Relaxed structures: In0.25Ga0.75As0.125Sb0.875/Al0.875Ga0.125As0.125Sb0.875 on GaSb(001)

Each layer is strained to the substrate's lattice, and an alloy is one quasirandom cell.

A superlattice of the two layers (Al21As6Ga21In6Sb42), relaxed in r2SCAN:
96
Lattice="8.6394 0 0 0 8.6394 0 0 0 36.8678" pbc="T T T"
In 0.04 4.331 0.766
Ga 4.282 4.31 0.768
In 8.625 8.632 0.85
Ga 4.319 0.012 0.884
Sb 2.249 4.309 2.433
Sb 6.395 4.316 2.358
Sb 2.22 0.016 2.488
Sb 6.407 0.008 2.516
Ga 2.203 6.462 3.943
Ga 2.113 2.186 4.011
Ga 6.536 2.226 3.985
Ga 6.429 6.42 3.956
As 8.637 2.275 5.372
Sb 0.009 6.367 5.406
Sb 4.332 2.179 5.486
Sb 4.302 6.444 5.534
In 8.609 0.106 6.894
Ga 4.338 0.014 6.972
Ga 0.062 4.208 6.968
Ga 4.233 4.281 7.061
As 2.15 4.204 8.411
Sb 2.241 0.094 8.506
Sb 6.464 4.297 8.506
Sb 6.386 0.006 8.594
Ga 2.22 2.278 9.98
In 2.202 6.347 9.976
Ga 6.423 2.183 10.081
Ga 6.413 6.446 10.07
Sb 0.024 2.195 11.444
Sb 8.559 6.453 11.536
Sb 4.303 2.212 11.664
Sb 4.377 6.441 11.768
In 0.016 0.031 13.167
Ga 4.317 0.05 13.227
In 8.603 4.295 13.245
Ga 4.353 4.28 13.32
Sb 2.228 0.027 14.836
Sb 6.426 0.045 14.832
Sb 2.217 4.3 14.863
Sb 6.422 4.284 14.96
Ga 2.189 6.489 16.318
Ga 2.101 2.157 16.415
Ga 6.456 6.529 16.365
Ga 6.557 2.116 16.483
Sb 0.029 6.507 17.839
As 0.037 2.123 17.864
Sb 4.299 2.13 17.916
Sb 4.296 6.517 17.901
Al 0.017 4.212 19.244
Al 0.113 0.096 19.352
Al 4.317 4.322 19.378
Al 4.198 0.007 19.487
Sb 6.507 0.013 20.837
Sb 6.518 4.31 20.843
As 2.125 0.027 20.87
Sb 2.134 4.31 20.861
Ga 2.154 2.076 22.327
Al 2.142 6.595 22.296
Al 6.485 2.154 22.386
Al 6.499 6.489 22.376
Sb 0.02 2.146 23.891
Sb 4.3 2.139 23.89
Sb 0.023 6.496 23.894
Sb 4.302 6.502 23.898
Al 0.005 0.001 25.436
Al 0.019 4.321 25.417
Al 4.305 4.303 25.446
Ga 4.32 0.018 25.462
Sb 2.149 0.02 26.986
Sb 6.497 0.021 26.986
Sb 2.142 4.294 26.992
Sb 6.503 4.296 26.992
Al 2.153 6.478 28.483
Al 6.493 6.493 28.509
Al 6.599 2.141 28.595
Al 2.054 2.156 28.575
As 0.024 2.137 30.05
Sb 4.311 2.142 30.001
Sb 4.305 6.503 30.02
Sb 0.022 6.493 30.057
Al 0.101 0.101 31.541
Al 0.014 4.208 31.469
Al 4.318 4.311 31.502
Al 4.212 0.016 31.582
As 2.164 0.034 32.998
Sb 6.471 0.019 32.998
Sb 2.172 4.303 33.036
Sb 6.478 4.304 33.022
Al 2.19 6.613 34.44
Ga 2.202 2.06 34.487
Al 6.452 6.496 34.54
Al 6.441 2.148 34.565
Sb 0.029 6.518 35.944
Sb 0.027 2.127 35.964
Sb 4.295 2.121 36.137
Sb 4.294 6.521 36.129
